Relaxed point defects in Bi2Ge3O9 (P63/m)

Each is one defect in a periodic cell, named by the atoms that it adds and removes. Nearby atoms may have rearranged, and its site needn't be the most stable one. Unless it was free, the lattice is the bulk crystal's, which may come from another functional.

Os in place of one Bi atom (Bi11Ge18O54Os, charge -1), loosely relaxed in r2SCAN:
84
Lattice="0 0 9.9035 10.5022 6.0635 0 0 12.1269 0" pbc="T T T"
Os 0.176 4.092 0.006
Bi 3.457 10.098 0.278
Bi 6.903 4.15 0.375
O 2.239 3.731 0.851
O 6.071 6.471 0.893
O 2.036 7.885 0.884
O 9.906 12.084 0.877
O 2.414 12.663 0.961
O 9.627 9.222 1.215
O 6.232 9.315 1.245
O 4.853 14.411 1.239
O 9.917 14.452 1.701
O 8.732 17.125 1.733
O 7.441 13.759 2.055
Ge 9.136 7.674 2.202
O 5.346 11.692 2.194
O 1.127 10.655 2.279
Ge 8.949 12.769 2.29
Ge 2.885 4.301 2.404
Ge 5.713 13.415 2.394
Ge 9.947 16.104 2.44
O 4.571 4.86 2.462
Ge 5.264 6.517 2.456
Ge 1.629 12.375 2.504
Ge 2.245 7.403 2.574
Ge 6.58 10.423 2.554
O 4.005 7.734 2.72
O 8.16 11.156 2.701
O 1.863 5.696 2.864
O 0.207 1.158 2.965
O 2.539 3.133 3.645
O 8.558 8.492 3.721
O 6.347 6.54 3.832
O 1.665 8.365 3.914
O 2.765 12.382 3.868
O 9.706 12.755 3.901
O 5.42 14.019 4.023
O 5.992 9.745 4.075
O 9.528 15.81 4.137
Bi 10.259 10.205 4.544
Bi 3.557 10.12 4.69
Bi 7.075 16.148 4.667
Bi 3.548 14.039 5.094
Bi 6.975 8.155 5.178
Bi 10.469 14.212 5.284
O 0.773 2.678 5.867
O 5.318 3.857 5.942
O 8.603 10.13 5.906
O 0.581 5.646 5.974
O 7.746 5.61 5.953
O 4.558 8.654 5.963
O 4.361 11.713 5.976
O 7.999 14.729 6.028
O 1.886 10.039 6.096
O 2.985 4.41 7.134
Ge 0.396 1.861 7.344
Ge 1.734 5.641 7.275
O 2.342 7.325 7.315
Ge 4.75 4.688 7.377
Ge 8.666 5.618 7.439
O 5.117 6.42 7.402
Ge 4.045 7.842 7.428
O 10.025 16.622 7.385
O 9.245 7.325 7.521
Ge 1.28 10.874 7.502
Ge 8.309 10.87 7.483
Ge 5.228 11.731 7.504
O 1.573 12.636 7.489
O 8.708 12.6 7.583
O 5.876 13.397 7.59
Ge 7.551 13.981 7.557
O 6.551 10.568 7.656
O 0.957 2.746 8.819
O 5.118 3.916 8.897
O 1.062 5.635 8.913
O 7.691 5.619 8.892
O 4.445 8.73 8.873
O 8.935 9.988 8.85
O 4.145 11.712 8.89
O 1.671 10.045 9.005
O 8.031 14.871 8.981
Bi 3.339 2.07 9.642
Bi 0.225 7.708 9.629
Bi 7.337 8.015 9.844

Os in place of one Bi atom (Bi11Ge18O54Os, charge +1, atomic moments summing to 1.9 μB), loosely relaxed in r2SCAN:
84
Lattice="0 0 9.9035 10.5022 6.0635 0 0 12.1269 0" pbc="T T T"
Os 10.494 10.118 0.031
Bi 3.506 10.1 0.306
Bi 7 16.162 0.267
O 2.09 3.66 0.914
O 9.117 8.507 0.917
O 9.813 12.068 0.912
O 1.775 8.028 0.987
O 6.159 9.652 0.976
O 2.569 12.653 0.985
O 6.476 6.734 1.19
O 4.959 14.364 1.169
O 9.602 15.301 1.164
O 4.531 4.952 2.031
O 9.031 5.739 2.023
O 7.463 13.546 2.003
Ge 2.886 4.338 2.367
Ge 5.248 6.551 2.432
Ge 9.317 7.47 2.362
Ge 8.814 12.429 2.354
Ge 5.719 13.39 2.418
Ge 10.053 16.442 2.421
O 3.973 7.779 2.463
O 1.252 10.867 2.467
O 5.278 11.675 2.467
Ge 2.216 7.418 2.571
Ge 6.465 10.329 2.565
Ge 1.819 12.57 2.568
O 0.513 1.591 2.869
O 1.878 5.714 2.877
O 8.115 10.877 2.874
O 2.708 3.283 3.746
O 9.807 12.819 3.735
O 8.508 8.138 3.758
O 1.72 8.385 3.937
O 5.878 9.411 3.929
O 2.902 12.511 3.936
O 6 6.363 4.016
O 5.504 14.141 4
O 9.508 15.871 3.998
Bi 0.006 4.025 4.649
Bi 7.005 4.047 4.625
Bi 3.496 10.109 4.699
Bi 6.897 7.957 5.189
Bi 3.679 14.115 5.184
Bi 10.439 14.3 5.177
O 7.997 14.773 5.95
O 0.984 2.619 5.97
O 5.298 3.876 5.952
O 0.73 5.585 5.962
O 7.718 5.604 5.953
O 4.439 8.641 6.022
O 1.744 10.04 6.013
O 8.795 9.954 5.967
O 4.317 11.661 6.005
Ge 0.436 1.778 7.397
O 3.039 4.359 7.391
Ge 4.807 4.699 7.42
Ge 1.736 5.55 7.386
Ge 8.664 5.613 7.428
O 5.142 6.432 7.443
O 9.255 7.314 7.399
Ge 8.328 10.858 7.382
O 8.71 12.58 7.384
Ge 7.529 13.939 7.419
Ge 4.002 7.813 7.495
Ge 1.26 10.812 7.502
Ge 5.233 11.683 7.491
O 5.86 13.361 7.451
O 9.995 16.58 7.467
O 2.317 7.233 7.551
O 6.582 10.519 7.561
O 1.597 12.561 7.587
O 0.79 2.596 8.948
O 5.27 3.886 8.901
O 0.875 5.473 8.949
O 7.719 5.617 8.902
O 1.737 9.92 8.943
O 8.835 10.149 8.946
O 4.23 11.698 8.933
O 8.002 14.752 8.896
O 4.52 8.653 8.95
Bi 0.068 7.942 9.65
Bi 3.338 2.071 9.662
Bi 7.112 8.203 9.657

Os in place of one Bi atom (Bi11Ge18O54Os, charge +3, atomic moments summing to 1.9 μB), loosely relaxed in r2SCAN:
84
Lattice="0 0 9.9035 10.5022 6.0635 0 0 12.1269 0" pbc="T T T"
Os -0.001 3.971 0.118
Bi 6.997 4.057 0.237
Bi 3.532 10.155 0.443
O 1.815 3.676 1.007
O 6.282 6.644 1.038
O 1.706 8.137 0.966
O 6.085 9.58 0.966
O 2.646 12.632 0.998
O 9.612 15.572 1.002
O 9.492 8.726 1.084
O 5.14 14.255 1.053
O 9.919 11.505 1.179
O 7.576 13.399 1.923
O 4.396 4.912 1.963
O 9.081 5.891 1.997
Ge 2.746 4.376 2.368
Ge 5.143 6.492 2.375
O 3.926 7.782 2.384
O 5.285 11.635 2.412
Ge 8.825 12.243 2.424
Ge 5.825 13.324 2.38
Ge 10.065 16.56 2.388
Ge 2.161 7.477 2.532
Ge 9.463 7.553 2.469
O 1.286 10.899 2.454
Ge 6.409 10.241 2.563
Ge 1.911 12.58 2.595
O 1.83 5.79 2.917
O 8.032 10.773 2.993
O 0.622 1.561 3.059
O 2.698 3.299 3.734
O 8.5 8.201 3.75
O 9.817 12.747 3.75
O 5.996 6.333 3.911
O 1.69 8.444 3.907
O 5.793 9.337 3.92
O 3.024 12.495 3.933
O 5.561 14.136 3.923
O 9.478 15.857 3.892
Bi 7.007 16.157 4.592
Bi 0.005 4.101 4.725
Bi 3.488 10.101 4.705
Bi 6.875 7.897 5.142
Bi 3.722 14.167 5.136
Bi 10.413 14.312 5.134
O 5.283 3.942 5.927
O 7.779 5.591 5.898
O 7.985 14.736 5.92
O 1.047 2.695 5.993
O 0.736 5.675 5.994
O 4.376 8.583 6.024
O 1.713 10.05 6.012
O 8.833 9.936 6.051
O 4.269 11.606 6.098
Ge 0.44 1.816 7.357
O 3.029 4.41 7.418
Ge 4.799 4.705 7.431
Ge 1.704 5.565 7.436
Ge 8.664 5.616 7.412
O 9.289 7.299 7.369
O 8.682 12.554 7.442
Ge 7.539 13.935 7.419
Ge 3.934 7.797 7.502
Ge 8.343 10.826 7.466
Ge 1.28 10.899 7.459
Ge 5.272 11.667 7.51
O 5.859 13.36 7.511
O 5.121 6.452 7.58
O 6.583 10.478 7.623
O 1.638 12.625 7.592
O 10.024 16.601 7.589
O 2.258 7.252 7.708
O 7.639 5.645 8.829
O 8.047 14.833 8.834
O 0.782 2.678 8.898
O 5.281 3.819 8.862
O 0.727 5.347 8.91
O 1.762 10.015 8.942
O 4.501 8.678 8.953
O 8.859 10.04 8.979
O 4.286 11.753 9.004
Bi 0.171 8.448 9.428
Bi 6.683 8.094 9.455
Bi 3.603 13.96 9.535

Os in place of one Bi atom (Bi11Ge18O54Os, charge -3), loosely relaxed in r2SCAN:
84
Lattice="0 0 9.9035 10.5022 6.0635 0 0 12.1269 0" pbc="T T T"
Os 0.16 4.152 0.073
Bi 3.487 10.081 0.269
Bi 6.879 4.213 0.374
O 2.237 3.745 0.891
O 6.059 6.487 0.88
O 2.058 7.905 0.896
O 9.895 12.089 0.905
O 9.587 8.786 0.991
O 2.384 12.646 0.975
O 6.179 9.44 1.112
O 4.76 14.464 1.308
O 9.952 14.408 1.747
O 8.742 17.003 1.666
O 7.414 13.78 2.096
O 5.302 11.745 2.228
Ge 9.054 7.591 2.274
O 1.138 10.637 2.326
Ge 8.927 12.763 2.3
Ge 2.928 4.295 2.428
Ge 5.673 13.473 2.417
Ge 9.963 16.059 2.447
Ge 5.308 6.534 2.456
Ge 6.536 10.455 2.492
Ge 1.596 12.378 2.521
O 4.609 4.872 2.558
Ge 2.273 7.405 2.577
O 8.139 11.132 2.631
O 4.032 7.745 2.734
O 1.91 5.704 2.878
O 0.177 1.116 3.04
O 2.539 3.168 3.699
O 6.381 6.578 3.847
O 1.663 8.332 3.931
O 8.658 8.532 3.853
O 2.755 12.399 3.875
O 9.631 12.738 3.94
O 5.996 9.731 4.013
O 5.405 14.042 4.065
O 9.529 15.804 4.149
Bi 10.295 10.104 4.542
Bi 3.544 10.123 4.653
Bi 7.079 16.18 4.666
Bi 3.519 14.036 5.124
Bi 7.006 8.209 5.206
Bi 10.446 14.169 5.293
O 0.814 2.608 5.864
O 7.79 5.644 5.93
O 4.554 8.68 5.92
O 8.642 10.106 5.946
O 4.353 11.706 5.945
O 5.353 3.871 5.961
O 0.531 5.606 6.02
O 7.996 14.762 6.03
O 1.906 10.005 6.087
O 2.984 4.426 7.065
O 2.33 7.322 7.203
Ge 1.713 5.632 7.296
O 5.102 6.439 7.338
Ge 0.479 1.846 7.401
Ge 4.736 4.709 7.37
Ge 8.697 5.64 7.428
Ge 4.019 7.852 7.368
O 1.642 12.588 7.42
O 10.041 16.621 7.364
O 9.302 7.33 7.515
Ge 1.301 10.844 7.491
Ge 8.313 10.888 7.495
Ge 5.214 11.732 7.478
O 8.691 12.63 7.537
O 5.852 13.403 7.536
Ge 7.524 14.001 7.548
O 6.544 10.577 7.574
O 1.049 2.68 8.833
O 4.386 8.736 8.815
O 5.068 3.963 8.904
O 7.7 5.614 8.859
O 8.875 10.111 8.943
O 4.154 11.692 8.874
O 1.115 5.693 8.95
O 1.678 10.041 9.008
O 7.967 14.864 8.991
Bi 0.229 7.676 9.639
Bi 3.222 2.1 9.653
Bi 7.527 8.137 9.86

Os in place of one Bi atom (Bi11Ge18O54Os, charge -2, atomic moments summing to 1 μB), loosely relaxed in r2SCAN:
84
Lattice="0 0 9.9035 10.5022 6.0635 0 0 12.1269 0" pbc="T T T"
Os 0.159 4.115 0.048
Bi 3.459 10.098 0.262
Bi 6.883 4.188 0.375
O 2.254 3.762 0.879
O 6.054 6.478 0.883
O 2.05 7.88 0.887
O 9.882 12.073 0.899
O 2.401 12.669 0.977
O 9.545 8.922 1.059
O 6.247 9.372 1.188
O 4.822 14.437 1.26
O 9.953 14.406 1.735
O 8.72 17.012 1.694
O 7.435 13.768 2.067
O 5.335 11.715 2.203
Ge 9.075 7.606 2.281
O 1.127 10.646 2.277
Ge 8.941 12.771 2.305
Ge 2.913 4.305 2.432
Ge 5.699 13.441 2.395
Ge 9.959 16.063 2.442
O 4.595 4.87 2.542
Ge 5.294 6.53 2.457
Ge 6.57 10.441 2.533
Ge 1.61 12.375 2.515
Ge 2.264 7.405 2.579
O 4.022 7.742 2.731
O 8.159 11.148 2.689
O 1.888 5.703 2.887
O 0.186 1.123 3.019
O 2.543 3.131 3.661
O 6.378 6.574 3.838
O 8.62 8.525 3.82
O 1.667 8.358 3.919
O 2.759 12.38 3.872
O 9.669 12.755 3.929
O 5.993 9.737 4.048
O 5.418 14.021 4.036
O 9.539 15.811 4.145
Bi 10.253 10.167 4.54
Bi 3.556 10.12 4.671
Bi 7.081 16.164 4.668
Bi 3.543 14.034 5.104
Bi 6.988 8.189 5.208
Bi 10.469 14.196 5.294
O 0.772 2.69 5.889
O 5.321 3.865 5.927
O 4.56 8.67 5.946
O 8.582 10.167 5.893
O 0.543 5.65 5.986
O 7.753 5.621 5.953
O 4.364 11.71 5.958
O 7.996 14.744 6.03
O 1.9 10.021 6.091
O 2.978 4.418 7.083
Ge 1.718 5.635 7.266
O 2.335 7.323 7.256
Ge 0.433 1.874 7.385
Ge 4.736 4.695 7.357
Ge 8.682 5.628 7.435
O 5.105 6.426 7.364
Ge 4.031 7.846 7.399
O 1.6 12.623 7.419
O 10.033 16.622 7.359
O 9.273 7.326 7.509
Ge 1.288 10.871 7.485
Ge 8.308 10.893 7.477
Ge 5.219 11.738 7.493
O 6.549 10.586 7.644
O 8.7 12.625 7.588
O 5.863 13.407 7.556
Ge 7.536 14 7.558
O 4.403 8.741 8.84
O 8.944 10.017 8.833
O 1.006 2.687 8.855
O 5.088 3.929 8.879
O 1.096 5.646 8.917
O 7.716 5.621 8.889
O 4.137 11.713 8.876
O 1.664 10.059 9.001
O 8.002 14.879 8.987
Bi 0.232 7.663 9.636
Bi 3.273 2.102 9.653
Bi 7.486 8.067 9.883

Os in place of one Bi atom (Bi11Ge18O54Os, atomic moments summing to 1 μB), loosely relaxed in r2SCAN:
84
Lattice="0 0 9.9035 10.5022 6.0635 0 0 12.1269 0" pbc="T T T"
Os 10.471 10.143 0.05
Bi 3.508 10.1 0.281
Bi 6.999 16.161 0.272
O 2.171 3.679 0.92
O 9.061 8.425 0.943
O 9.776 12.128 0.921
O 1.787 7.998 0.953
O 6.16 9.666 0.956
O 2.556 12.651 0.969
O 6.517 6.757 1.23
O 4.917 14.383 1.189
O 9.604 15.224 1.211
O 7.43 13.586 2.043
O 4.591 4.951 2.097
O 8.998 5.674 2.086
Ge 2.94 4.33 2.384
Ge 9.276 7.415 2.386
Ge 8.794 12.477 2.37
Ge 5.681 13.409 2.428
Ge 10.052 16.387 2.438
Ge 5.284 6.57 2.457
Ge 2.228 7.408 2.542
O 3.986 7.776 2.463
Ge 6.465 10.344 2.543
O 1.244 10.848 2.454
O 5.269 11.685 2.469
Ge 1.8 12.556 2.545
O 0.485 1.562 2.847
O 1.902 5.703 2.851
O 8.109 10.903 2.851
O 2.711 3.301 3.774
O 8.525 8.111 3.802
O 9.785 12.811 3.767
O 1.712 8.37 3.91
O 5.899 9.413 3.911
O 2.884 12.519 3.919
O 5.477 14.142 4.022
O 9.528 15.849 4.037
O 6.007 6.388 4.057
Bi 7.01 4.052 4.637
Bi 0.012 4.024 4.655
Bi 3.498 10.111 4.667
Bi 6.909 7.986 5.222
Bi 3.651 14.108 5.205
Bi 10.464 14.272 5.203
O 0.758 5.591 5.934
O 0.986 2.624 5.975
O 5.299 3.879 5.96
O 7.723 5.607 5.964
O 4.451 8.663 6
O 1.753 10.038 5.984
O 8.804 9.963 5.971
O 4.313 11.66 5.978
O 7.997 14.774 5.957
Ge 0.463 1.795 7.428
O 3.036 4.38 7.386
Ge 4.799 4.717 7.417
Ge 1.725 5.573 7.396
Ge 8.687 5.62 7.429
O 5.143 6.448 7.42
O 9.279 7.314 7.385
Ge 8.332 10.842 7.408
O 8.696 12.574 7.371
O 5.849 13.358 7.435
Ge 7.519 13.93 7.416
O 2.32 7.264 7.481
Ge 4.002 7.83 7.469
O 6.573 10.512 7.507
Ge 1.277 10.817 7.477
Ge 5.231 11.675 7.467
O 1.624 12.56 7.525
O 10.012 16.581 7.452
O 5.269 3.921 8.906
O 0.825 5.57 8.906
O 7.751 5.605 8.91
O 4.502 8.655 8.932
O 1.764 9.941 8.915
O 4.241 11.679 8.912
O 7.975 14.735 8.902
O 0.813 2.542 8.986
O 8.777 10.116 8.969
Bi 0.053 7.846 9.629
Bi 3.268 2.118 9.655
Bi 7.179 8.225 9.658

Os in place of one Bi atom (Bi11Ge18O54Os, charge +2, atomic moments summing to 2.9 μB), loosely relaxed in r2SCAN:
84
Lattice="0 0 9.9035 10.5022 6.0635 0 0 12.1269 0" pbc="T T T"
Os 10.5 10.088 0.091
Bi 6.996 4.038 0.241
Bi 3.539 10.121 0.383
O 1.878 3.675 0.974
O 1.79 8.093 0.979
O 9.281 8.672 0.998
O 6.103 9.67 0.974
O 9.889 11.772 1.038
O 2.601 12.604 0.998
O 6.378 6.729 1.131
O 5.032 14.281 1.101
O 9.635 15.451 1.068
O 7.515 13.428 1.93
O 4.429 4.956 1.955
O 9.073 5.838 1.984
Ge 2.787 4.37 2.354
Ge 5.183 6.526 2.408
Ge 9.406 7.546 2.378
Ge 8.825 12.292 2.368
Ge 5.775 13.344 2.394
Ge 10.056 16.52 2.403
O 3.947 7.793 2.454
O 1.269 10.881 2.493
O 5.26 11.649 2.485
Ge 2.186 7.455 2.57
Ge 6.427 10.286 2.594
Ge 1.865 12.572 2.597
O 0.582 1.597 2.946
O 1.848 5.764 2.923
O 8.054 10.819 2.987
O 2.721 3.289 3.719
O 9.798 12.792 3.726
O 8.53 8.144 3.763
O 1.689 8.429 3.927
O 5.825 9.336 3.922
O 2.961 12.502 3.95
O 5.543 14.144 3.949
O 9.475 15.869 3.933
O 5.99 6.327 3.964
Bi 7.006 16.166 4.584
Bi 3.493 10.104 4.726
Bi 10.494 10.109 4.678
Bi 3.709 14.151 5.149
Bi 10.397 14.292 5.137
Bi 6.91 7.907 5.156
O 5.305 3.893 5.932
O 7.744 5.587 5.923
O 7.986 14.756 5.92
O 0.998 2.632 5.967
O 0.736 5.615 5.975
O 8.786 9.949 5.992
O 1.735 10.039 6.036
O 4.321 11.646 6.047
O 4.417 8.638 6.066
Ge 0.434 1.792 7.384
O 3.045 4.37 7.372
Ge 4.811 4.69 7.414
Ge 1.73 5.54 7.405
Ge 8.656 5.613 7.421
O 9.266 7.299 7.366
Ge 8.336 10.856 7.409
O 8.697 12.578 7.377
Ge 7.534 13.945 7.409
O 5.149 6.429 7.501
Ge 3.99 7.794 7.522
Ge 1.259 10.847 7.496
Ge 5.254 11.687 7.512
O 5.86 13.372 7.5
O 9.999 16.583 7.544
O 6.589 10.517 7.649
O 1.612 12.581 7.612
O 2.31 7.223 7.662
O 8.035 14.807 8.848
O 0.799 2.648 8.898
O 5.273 3.841 8.875
O 0.782 5.406 8.903
O 7.663 5.637 8.864
O 8.904 10.088 8.911
O 4.558 8.641 8.983
O 1.732 9.937 8.958
O 4.23 11.744 8.966
Bi 0.186 8.258 9.528
Bi 6.878 8.186 9.581
Bi 3.451 14.03 9.6

Os in place of one Bi atom (Bi11Ge18O54Os, charge +3, atomic moments summing to 1.9 μB), loosely relaxed in HSE06:
84
Lattice="0 0 9.9035 10.5022 6.0635 0 0 12.1269 0" pbc="T T T"
Os 0.004 3.971 0.125
Bi 6.998 4.056 0.201
Bi 3.538 10.163 0.417
O 1.803 3.685 1.019
O 6.254 6.645 1.019
O 1.702 8.142 0.972
O 6.075 9.578 0.975
O 2.653 12.627 1.009
O 5.149 14.235 1.041
O 9.623 15.597 0.983
O 9.527 8.737 1.107
O 9.91 11.494 1.179
O 7.584 13.371 1.911
O 4.367 4.916 1.95
O 9.101 5.913 1.986
Ge 2.726 4.389 2.371
Ge 5.129 6.479 2.357
O 3.923 7.767 2.382
O 5.297 11.642 2.415
Ge 8.82 12.222 2.429
Ge 5.841 13.322 2.367
Ge 10.059 16.574 2.372
Ge 2.166 7.484 2.528
Ge 9.488 7.558 2.481
O 1.274 10.903 2.458
Ge 6.398 10.244 2.563
Ge 1.917 12.564 2.599
O 1.82 5.806 2.899
O 8.02 10.763 2.986
O 0.641 1.552 3.057
O 2.711 3.312 3.731
O 8.502 8.182 3.746
O 9.801 12.75 3.745
O 5.998 6.33 3.88
O 1.686 8.443 3.897
O 5.792 9.334 3.911
O 3.028 12.496 3.928
O 5.564 14.143 3.895
O 9.475 15.856 3.863
Bi 7.01 16.158 4.616
Bi 3.488 10.099 4.742
Bi 0.001 4.103 4.767
Bi 6.869 7.884 5.094
Bi 3.737 14.172 5.089
Bi 10.406 14.32 5.085
O 5.284 3.952 5.927
O 7.789 5.59 5.901
O 7.981 14.727 5.918
O 1.03 2.701 6.023
O 0.746 5.667 6.014
O 4.357 8.574 6.034
O 1.717 10.061 6.027
O 8.828 9.958 6.069
O 4.286 11.594 6.104
Ge 0.444 1.814 7.383
O 3.026 4.416 7.422
Ge 4.788 4.7 7.427
Ge 8.667 5.633 7.412
O 9.298 7.302 7.379
Ge 7.552 13.925 7.414
Ge 1.707 5.564 7.453
Ge 3.932 7.785 7.505
Ge 8.34 10.824 7.494
Ge 1.269 10.904 7.464
Ge 5.282 11.676 7.509
O 8.679 12.545 7.451
O 5.877 13.354 7.494
O 5.106 6.442 7.582
O 1.628 12.622 7.609
O 10.022 16.623 7.592
O 2.267 7.241 7.723
O 6.585 10.492 7.652
O 5.285 3.82 8.846
O 7.642 5.642 8.818
O 8.039 14.831 8.821
O 0.772 2.675 8.914
O 0.735 5.326 8.916
O 4.491 8.674 8.949
O 1.762 10.026 8.942
O 8.868 10.044 8.994
O 4.294 11.753 8.998
Bi 0.186 8.465 9.448
Bi 6.653 8.098 9.474
Bi 3.606 13.944 9.561

Os in place of one Bi atom (Bi11Ge18O54Os, charge +2, atomic moments summing to 2.9 μB), loosely relaxed in HSE06:
84
Lattice="0 0 9.9035 10.5022 6.0635 0 0 12.1269 0" pbc="T T T"
Os 0.001 4.011 0.111
Bi 6.996 4.043 0.191
Bi 3.558 10.134 0.367
O 1.854 3.672 1.008
O 1.777 8.115 0.983
O 9.323 8.691 1.041
O 6.094 9.646 0.988
O 2.615 12.612 1.012
O 9.653 15.51 1.021
O 6.318 6.71 1.074
O 9.885 11.688 1.097
O 5.058 14.249 1.066
O 7.537 13.39 1.931
O 4.392 4.947 1.951
O 9.085 5.873 1.992
Ge 2.754 4.387 2.369
Ge 5.166 6.501 2.378
Ge 9.442 7.563 2.406
O 3.946 7.771 2.448
Ge 8.818 12.243 2.397
Ge 5.799 13.341 2.368
Ge 10.048 16.546 2.378
O 1.255 10.893 2.491
O 5.273 11.656 2.473
Ge 2.191 7.47 2.559
Ge 6.406 10.283 2.596
Ge 1.875 12.562 2.601
O 1.829 5.791 2.902
O 0.613 1.593 2.959
O 8.026 10.791 3.007
O 2.736 3.319 3.736
O 9.77 12.784 3.744
O 8.536 8.12 3.778
O 6.009 6.326 3.912
O 1.68 8.43 3.912
O 5.815 9.325 3.915
O 2.976 12.511 3.94
O 5.538 14.157 3.905
O 9.47 15.853 3.886
Bi 7.01 16.163 4.595
Bi 3.494 10.106 4.746
Bi 10.492 10.115 4.762
Bi 6.902 7.887 5.117
Bi 3.729 14.164 5.111
Bi 10.386 14.301 5.097
O 5.298 3.918 5.916
O 7.769 5.582 5.905
O 7.976 14.736 5.903
O 0.986 2.631 6.005
O 0.743 5.611 6.019
O 8.78 9.967 6.026
O 1.745 10.06 6.039
O 4.387 8.628 6.064
O 4.339 11.626 6.051
Ge 0.441 1.792 7.422
O 3.041 4.384 7.391
Ge 4.798 4.689 7.402
Ge 8.66 5.628 7.408
O 9.281 7.298 7.383
O 8.689 12.568 7.405
Ge 7.546 13.936 7.398
Ge 1.724 5.543 7.452
O 5.139 6.423 7.482
Ge 3.988 7.779 7.514
Ge 1.249 10.86 7.486
Ge 8.336 10.851 7.453
Ge 5.268 11.699 7.508
O 5.875 13.37 7.475
O 10 16.601 7.533
O 1.609 12.577 7.631
O 2.319 7.219 7.687
O 6.588 10.53 7.673
O 5.281 3.844 8.848
O 7.659 5.633 8.835
O 8.028 14.821 8.819
O 0.81 2.634 8.922
O 0.788 5.401 8.938
O 1.738 9.953 8.945
O 8.905 10.076 8.933
O 4.555 8.646 8.963
O 4.237 11.742 8.954
Bi 0.212 8.311 9.512
Bi 6.84 8.184 9.573
Bi 3.446 14.029 9.616

Os in place of one Bi atom (Bi11Ge18O54Os, charge +1, atomic moments summing to 1.9 μB), relaxed in HSE06:
84
Lattice="0 0 9.9035 10.5022 6.0635 0 0 12.1269 0" pbc="T T T"
Os 10.493 10.121 0.023
Bi 7 16.162 0.235
Bi 3.507 10.097 0.272
O 2.083 3.662 0.925
O 9.126 8.51 0.926
O 9.809 12.067 0.919
O 1.762 8.011 0.99
O 6.179 9.649 0.978
O 2.562 12.67 0.987
O 6.464 6.742 1.186
O 4.959 14.349 1.16
O 9.614 15.308 1.157
O 4.521 4.949 2.04
O 9.035 5.749 2.027
O 7.468 13.541 2.008
Ge 2.88 4.344 2.37
Ge 5.246 6.539 2.424
Ge 9.327 7.471 2.365
Ge 8.809 12.423 2.356
Ge 5.729 13.394 2.408
Ge 10.046 16.45 2.41
O 3.973 7.757 2.458
O 1.235 10.876 2.459
O 5.296 11.686 2.459
Ge 2.223 7.415 2.565
Ge 6.463 10.337 2.557
Ge 1.815 12.564 2.56
O 0.521 1.593 2.843
O 8.114 10.872 2.849
O 1.872 5.717 2.852
O 9.784 12.822 3.737
O 2.722 3.303 3.751
O 8.518 8.117 3.76
O 1.712 8.376 3.922
O 5.889 9.41 3.913
O 2.897 12.521 3.922
O 6.006 6.367 4
O 5.496 14.145 3.98
O 9.51 15.864 3.978
Bi 0.007 4.024 4.712
Bi 7.005 4.047 4.652
Bi 3.495 10.109 4.728
Bi 10.435 14.302 5.143
Bi 6.897 7.955 5.156
Bi 3.682 14.116 5.151
O 0.971 2.618 6.004
O 5.297 3.887 5.957
O 0.735 5.576 5.995
O 7.732 5.602 5.956
O 4.433 8.642 6.027
O 1.749 10.046 6.022
O 8.801 9.964 5.998
O 4.32 11.657 6.012
O 7.989 14.764 5.952
Ge 0.44 1.767 7.422
O 3.04 4.37 7.4
Ge 4.799 4.701 7.417
Ge 1.746 5.556 7.407
Ge 8.672 5.622 7.426
O 5.135 6.427 7.442
O 9.266 7.31 7.412
Ge 8.314 10.86 7.404
O 8.698 12.572 7.392
Ge 7.531 13.931 7.416
Ge 4.008 7.806 7.491
Ge 1.252 10.81 7.502
Ge 5.236 11.692 7.489
O 5.87 13.358 7.452
O 9.995 16.592 7.465
O 2.331 7.227 7.551
O 6.577 10.531 7.56
O 1.587 12.55 7.595
O 5.275 3.895 8.89
O 7.726 5.61 8.891
O 4.511 8.649 8.942
O 1.74 9.929 8.938
O 4.238 11.689 8.926
O 7.992 14.752 8.884
O 0.777 2.602 8.956
O 0.876 5.458 8.953
O 8.846 10.16 8.951
Bi 3.325 2.085 9.686
Bi 0.059 7.92 9.675
Bi 7.132 8.208 9.684

Os in place of one Bi atom (Bi11Ge18O54Os, atomic moments summing to 1 μB), relaxed in HSE06:
84
Lattice="0 0 9.9035 10.5022 6.0635 0 0 12.1269 0" pbc="T T T"
Os 10.472 10.144 0.057
Bi 3.508 10.099 0.247
Bi 7 16.161 0.241
O 2.176 3.681 0.927
O 9.776 12.129 0.924
O 1.779 7.981 0.955
O 9.059 8.42 0.953
O 6.177 9.663 0.96
O 2.549 12.667 0.975
O 6.501 6.759 1.23
O 4.919 14.368 1.182
O 9.618 15.231 1.207
O 7.437 13.576 2.049
O 4.58 4.95 2.106
O 9.005 5.681 2.09
Ge 2.933 4.339 2.387
Ge 9.286 7.413 2.389
Ge 8.791 12.466 2.368
Ge 5.692 13.411 2.42
Ge 10.047 16.393 2.432
Ge 5.279 6.559 2.456
Ge 2.235 7.407 2.537
O 3.985 7.76 2.461
Ge 6.463 10.35 2.538
O 1.231 10.856 2.451
O 5.285 11.693 2.463
Ge 1.795 12.549 2.543
O 0.49 1.557 2.836
O 1.903 5.71 2.84
O 8.104 10.9 2.836
O 2.72 3.315 3.775
O 8.531 8.091 3.804
O 9.766 12.816 3.763
O 1.706 8.363 3.894
O 5.91 9.413 3.897
O 2.879 12.527 3.908
O 6.007 6.393 4.047
O 5.47 14.14 4.005
O 9.532 15.845 4.023
Bi 0.013 4.023 4.707
Bi 7.008 4.053 4.67
Bi 3.498 10.113 4.695
Bi 6.907 7.986 5.189
Bi 3.654 14.107 5.17
Bi 10.463 14.275 5.166
O 0.978 2.627 6.004
O 5.297 3.887 5.968
O 0.766 5.586 5.951
O 7.73 5.604 5.973
O 4.449 8.664 6.002
O 1.757 10.042 5.988
O 8.812 9.973 5.999
O 4.313 11.659 5.981
O 7.99 14.768 5.965
Ge 0.467 1.789 7.447
O 3.032 4.398 7.401
Ge 4.788 4.718 7.418
Ge 1.727 5.586 7.409
Ge 8.693 5.627 7.429
O 5.135 6.441 7.417
O 9.291 7.309 7.401
Ge 8.319 10.84 7.427
O 8.684 12.563 7.389
O 5.858 13.354 7.43
Ge 7.522 13.92 7.416
O 10.012 16.593 7.445
O 2.333 7.262 7.464
Ge 4.008 7.823 7.461
O 6.568 10.523 7.496
Ge 1.269 10.817 7.471
Ge 5.233 11.683 7.461
O 1.612 12.552 7.521
O 5.273 3.931 8.898
O 0.822 5.561 8.906
O 7.759 5.596 8.903
O 4.491 8.655 8.918
O 1.769 9.951 8.903
O 4.246 11.669 8.899
O 7.964 14.733 8.894
O 0.805 2.557 8.988
O 8.788 10.117 8.971
Bi 3.262 2.126 9.681
Bi 0.051 7.835 9.654
Bi 7.188 8.222 9.688
